Relaxed surfaces of CuAl2S4 (Fd-3m)

Miller indices refer to the conventional cell with roughly a = 9.9 Å. A slab's termination, or an adsorbate's site, needn't be the most stable one. Unless it was free, the lattice is the bulk crystal's, which may come from another functional.

A (211) slab (24 Al, 12 Cu and 48 S atoms), relaxed in r2SCAN:
84
Lattice="7.0011 0 0 0 17.1491 0 0 0 26.3835" pbc="T T F"
S 0.407 0.994 7.161
S 3.688 2.977 7.567
S 4.896 16.058 7.817
S 5.425 7.708 7.862
S 1.315 16.314 7.872
Cu 5.166 1.184 8.15
S 1.926 7.285 8.119
Al 1.589 2.52 8.334
Cu 5.58 5.618 8.522
S 3.335 12.931 8.811
S 6.957 13.034 8.818
S 0.323 4.272 9.023
Al 6.618 15.226 9.001
S 3.853 4.353 9.181
Al 0.157 8.466 9.177
Al 3.649 8.473 9.19
Al 3.481 15.096 9.177
Al 1.874 5.823 9.977
S 1.846 9.917 9.998
S 5.329 10.053 9.952
Al 5.177 12.311 9.953
Cu 1.754 16.59 10.129
Cu 1.656 12.208 10.195
S 5.398 1.604 10.349
S 1.915 1.653 10.355
S 3.566 7.145 11.063
S 0.214 7.155 11.068
S 6.879 15.775 11.2
Al 0.137 2.969 11.258
Al 3.708 2.962 11.288
S 3.514 15.795 11.287
S 1.922 4.364 11.947
Al 1.873 8.555 12.06
Al 5.302 0.105 12.192
Cu 5.337 10.587 12.212
S 5.176 12.909 12.179
S 5.426 4.233 12.271
Cu 5.39 6.475 12.259
S 1.695 12.924 12.37
S 6.966 1.537 13.189
S 3.721 1.558 13.208
S 0.22 9.875 13.176
S 3.465 9.895 13.194
Al 3.423 14.296 13.233
Al 6.924 14.285 13.15
S 5.195 15.658 14.013
Cu 1.89 4.958 14.124
S 1.926 7.2 14.113
Cu 1.837 0.846 14.172
Al 1.801 11.327 14.192
S 1.675 15.673 14.205
Al 5.373 2.878 14.324
S 5.422 7.068 14.437
Al 0.207 8.471 15.095
Al 3.637 8.464 15.126
S 0.014 12.786 15.097
S 3.379 12.807 15.184
S 0.066 4.288 15.321
S 3.714 4.278 15.316
S 1.898 9.828 16.034
S 5.415 9.779 16.029
Cu 5.156 16.374 16.188
Cu 5.255 11.992 16.255
S 1.829 1.38 16.432
S 5.346 1.515 16.386
Al 5.374 5.61 16.407
Al 1.677 16.27 16.431
Al 0.148 2.959 17.194
Al 3.658 2.967 17.206
S 0.352 7.079 17.202
Al 6.982 13.486 17.206
S 3.823 7.161 17.361
Al 3.117 13.356 17.382
S 3.456 15.548 17.566
S 6.836 15.651 17.572
Cu 2.079 5.814 17.862
Al 5.089 8.912 18.05
Cu 1.665 10.248 18.234
S 5.427 4.148 18.264
S 1.925 3.725 18.521
S 4.816 12.268 18.511
S 1.395 12.523 18.567
S 0.187 8.456 18.817
S 3.908 10.439 19.223

A (310) slab (28 Al, 14 Cu and 56 S atoms, net moment 4.4 μB), relaxed in r2SCAN:
98
Lattice="9.901 0 0 0 15.6549 0 0 0 25.1893" pbc="T T F"
S 7.171 3.313 6.798
S 3.036 2.428 7.052
Al 5.101 3.372 7.672
S 4.991 5.579 7.711
S 9.849 5.26 7.846
S 2.995 0.457 7.884
S 7.724 7.704 7.877
S 9.607 12.456 7.885
S 5.262 13.336 7.86
Al 7.435 5.365 7.955
Cu 8.358 2.01 8.156
S 2.09 8.157 8.407
Al 7.481 13.343 8.377
Al 9.877 7.362 8.629
S 7.477 15.622 8.618
Al 5.135 15.569 8.802
S 9.782 10.633 9
Cu 6.067 8.401 9.116
Cu 3.546 6.477 9.237
S 4.73 10.214 9.322
S 0.193 2.305 9.49
Al 2.607 2.376 9.485
S 5.014 2.21 9.58
Al 2.315 10.122 9.595
Cu 0.727 13.558 9.57
Al 0.042 4.631 10.131
Al 4.926 12.508 10.136
S 2.446 4.638 10.176
S 7.502 4.811 10.222
S 2.545 12.395 10.183
S 7.295 12.572 10.45
S 9.727 7.025 10.892
S 5.038 7.197 10.921
S 4.999 14.778 10.935
Cu 8.778 10.934 11.02
Al 7.441 14.876 11.121
S 9.836 14.889 11.127
Cu 6.234 3.204 11.197
Al 7.414 6.919 11.234
Al 4.877 9.461 11.572
S 2.433 1.663 11.731
S 7.311 9.299 11.714
S 7.54 1.462 11.811
Al 0.042 1.574 11.784
S 2.483 9.459 11.801
S 0.116 3.9 12.434
S 4.832 11.628 12.434
Cu 3.703 0 12.595
Al 2.479 3.935 12.556
Cu 1.127 7.827 12.595
Al 2.479 11.72 12.633
S 4.832 4.027 12.755
S 0.116 11.755 12.755
S 2.483 6.196 13.388
Al 0.042 14.081 13.405
S 7.54 14.193 13.378
S 7.311 6.356 13.475
S 2.433 13.992 13.458
Al 4.877 6.194 13.617
Al 7.414 8.736 13.955
Cu 6.234 12.451 13.992
Al 7.441 0.779 14.068
S 9.836 0.766 14.062
Cu 8.778 4.721 14.169
S 4.999 0.877 14.254
S 5.038 8.458 14.268
S 9.727 8.63 14.297
S 7.295 3.083 14.739
S 2.545 3.259 15.007
S 7.502 10.844 14.967
S 2.446 11.017 15.014
Al 4.926 3.147 15.054
Al 0.042 11.024 15.058
Cu 0.727 2.097 15.619
Al 2.315 5.533 15.595
S 5.014 13.445 15.609
Al 2.607 13.279 15.704
S 0.193 13.35 15.699
S 4.73 5.441 15.867
Cu 3.546 9.177 15.952
Cu 6.067 7.254 16.073
S 9.782 5.022 16.189
Al 5.135 0.086 16.387
S 7.477 0.033 16.572
Al 9.877 8.292 16.561
Al 7.481 2.311 16.813
S 2.09 7.498 16.782
Cu 8.358 13.645 17.033
Al 7.435 10.29 17.234
S 5.262 2.318 17.329
S 9.607 3.198 17.304
S 7.724 7.951 17.312
S 9.849 10.395 17.343
S 2.995 15.198 17.306
S 4.991 10.076 17.478
Al 5.101 12.283 17.518
S 3.036 13.226 18.138
S 7.171 12.342 18.391

A (110) slab (12 Al, 6 Cu and 24 S atoms), relaxed in r2SCAN with the first 14 atoms held:
42
Lattice="7.0011 0 0 0 9.901 0 0 0 22.9929" pbc="T T F"
Al 0 0 10.571
Al 3.501 0 10.571
S 3.602 2.403 10.571
S 6.9 2.403 10.571
Cu 1.75 3.713 10.571
Cu 5.251 6.188 10.571
S 0.102 7.498 10.571
S 3.399 7.498 10.571
S 5.251 0.072 12.219
S 1.75 9.829 12.219
Al 5.251 2.475 12.321
Al 1.75 7.426 12.321
S 5.251 4.879 12.422
S 1.75 5.022 12.422
S 6.896 2.787 6.842
S 0.105 7.114 6.842
S 3.609 2.785 6.852
S 3.392 7.116 6.852
Al 0 4.951 7.478
Al 3.501 4.951 7.486
Cu 1.749 1.784 7.571
Cu 5.252 8.117 7.571
Al 5.261 2.427 8.699
Al 1.74 7.474 8.699
S 5.25 0.052 8.837
S 1.751 9.849 8.837
S 5.254 4.812 8.873
S 1.747 5.089 8.873
S 0.107 2.563 13.896
S 6.894 7.338 13.896
S 3.582 2.414 14.147
Al 0 4.951 14.127
S 3.419 7.487 14.147
Cu 1.782 1.012 14.2
Al 3.501 4.951 14.195
Cu 5.219 8.889 14.2
Al 5.477 2.41 15.374
Al 1.524 7.491 15.374
S 5.292 4.647 15.831
S 1.71 5.254 15.831
S 5.932 0.145 16.077
S 1.07 9.756 16.077

A (311) slab (16 Al, 8 Cu and 32 S atoms, net moment 0.2 μB), relaxed in r2SCAN with the first 22 atoms held:
56
Lattice="7.0011 0 0 -3.5005 11.61 0 0 0 26.0811" pbc="T T F"
Al 0 3.166 10.867
Al 3.501 3.166 10.867
Al 1.75 8.971 10.867
Cu -1.75 6.86 11.24
S 1.75 4.688 11.505
S 5.251 4.627 11.635
S 0.102 10.524 11.678
S 3.399 10.524 11.678
Al 5.251 0.528 12.359
S -0.102 2.142 13.041
S 3.602 2.142 13.041
S 1.75 8.038 13.084
S -1.75 7.977 13.214
Cu 1.75 5.805 13.479
Al 5.251 3.694 13.852
Al 0 9.499 13.852
Al 3.501 9.499 13.852
Cu 1.75 1.583 14.225
S 1.75 11.021 14.49
S -1.75 10.96 14.62
S -0.102 5.247 14.663
S 3.602 5.247 14.663
S 3.229 1.37 6.801
S -1.714 7.153 6.921
S 1.776 7.109 7.231
Cu 5.403 5.176 7.861
Al 3.609 8.325 8.051
Al -0.087 8.377 8.074
Al 2.064 2.64 8.155
S -1.804 9.988 8.348
Cu 4.462 0.486 8.365
S 0.228 4.079 8.536
S 1.66 9.968 8.603
S 3.511 4.318 8.698
Al 1.765 5.848 9.306
S 0.114 7.357 10.127
S 3.383 7.412 10.145
S 5.226 1.636 10.183
S 1.745 1.651 10.169
Cu -1.746 10.94 10.39
Al -1.726 6.803 15.435
S 1.793 2.791 16.049
S 3.72 8.477 16.143
S 5.25 2.687 16.167
S -0.219 8.522 16.152
Cu 5.123 0.413 16.563
Al 3.605 4.257 16.723
Al -0.028 4.217 16.81
Cu 1.748 8.141 16.781
Al -1.788 10.266 16.789
S 5.29 5.648 17.576
Al 1.562 1.474 17.835
S 3.499 11.492 17.81
S -0.233 11.606 17.914
S 1.852 5.039 18.203
S 0.859 3.343 19.059

A (311) slab (32 Al, 16 Cu and 64 S atoms), relaxed in r2SCAN:
112
Lattice="12.1262 0 0 4.0421 13.406 0 0 0 26.0811" pbc="T T F"
S 10.94 13.383 7.146
S 3.318 8.14 7.506
S 9.283 8.093 7.546
S 1.539 1.375 7.599
S 8.322 4.853 7.576
S 1.974 4.962 7.782
S 4.08 11.6 7.834
S 9.281 12.377 7.844
Al 7.554 6.848 7.906
Cu 11.719 2.017 8.532
Cu 13.54 8.701 8.488
Al 2.738 3.016 8.61
Al 10.108 6.095 8.69
Al 3.76 6.164 8.656
Al 4.757 9.523 8.663
Al 5.907 12.757 8.718
Al 12.28 12.814 8.842
S 4.205 0.222 9.119
Cu 7.073 3.818 9.132
S 4.835 3.986 9.084
Cu 8.891 9.693 9.093
S 5.855 7.324 9.167
S 6.836 10.591 9.16
S 10.116 0.598 9.28
S 11.161 4.062 9.292
S 12.073 7.241 9.313
S 13.107 10.753 9.28
Al 13.111 5.211 10.016
Al 15.167 11.902 9.976
S 2.068 3.135 10.774
S 2.983 6.29 10.796
S 9.203 6.373 10.798
S 4.01 9.85 10.792
S 5.049 12.983 10.808
S 11.264 13.102 10.834
S 8.162 3.034 10.899
S 10.172 9.748 10.904
Cu 5.042 0.27 11.209
Cu 7.038 7 11.168
Al 4.037 4.256 11.522
Al 10.122 4.266 11.541
Al 6.028 10.912 11.537
Al 9.157 0.94 11.561
Al 11.125 7.637 11.552
Al 12.143 10.963 11.569
Cu 1.014 1.522 11.989
Cu 3.001 8.219 11.997
S 12.054 5.52 12.147
S 14.097 12.22 12.119
S 5.06 2.228 12.332
S 11.011 2.198 12.313
S 5.983 5.374 12.323
S 7.061 8.928 12.346
S 12.999 8.89 12.322
S 7.975 12.062 12.333
Al 7.077 3.365 13.038
Al 9.092 10.041 13.043
S 8.193 1.345 13.748
S 9.107 4.478 13.735
S 11.108 11.178 13.749
S 3.169 4.516 13.759
S 10.185 8.032 13.758
S 5.158 11.208 13.768
S 4.115 7.886 13.934
S 2.071 1.187 13.962
Cu 13.167 5.187 14.084
Cu 15.154 11.884 14.092
Al 4.025 2.443 14.512
Al 10.14 2.494 14.544
Al 5.044 5.769 14.529
Al 6.047 9.14 14.54
Al 7.012 12.466 14.52
Al 12.131 9.151 14.559
Cu 9.13 6.406 14.913
Cu 11.127 13.136 14.872
S 4.904 0.304 15.247
S 5.997 3.658 15.177
S 8.006 10.372 15.182
S 11.119 0.423 15.273
S 12.158 3.556 15.289
S 6.965 7.033 15.283
S 13.185 7.116 15.285
S 14.1 10.271 15.307
Al 1.001 1.504 16.105
Al 3.057 8.195 16.065
S 3.061 2.653 16.802
S 4.096 6.165 16.768
S 5.007 9.344 16.789
S 6.052 12.808 16.801
S 9.332 2.815 16.921
S 10.314 6.082 16.914
Cu 9.095 9.588 16.949
Cu 7.278 3.713 16.989
S 11.333 9.42 16.997
S 11.963 13.184 16.963
Al 3.888 0.592 17.239
Al 10.262 0.649 17.363
Al 11.411 3.883 17.418
Al 12.408 7.242 17.425
Al 6.06 7.311 17.391
Al 13.43 10.39 17.471
Cu 4.449 11.389 17.549
Cu 2.628 4.705 17.593
S 6.887 1.029 18.237
S 12.088 1.806 18.247
Al 8.614 6.558 18.175
S 14.194 8.444 18.3
S 6.885 5.313 18.536
S 7.846 8.553 18.505
S 14.63 12.031 18.482
S 12.85 5.266 18.575
S 5.229 0.023 18.936
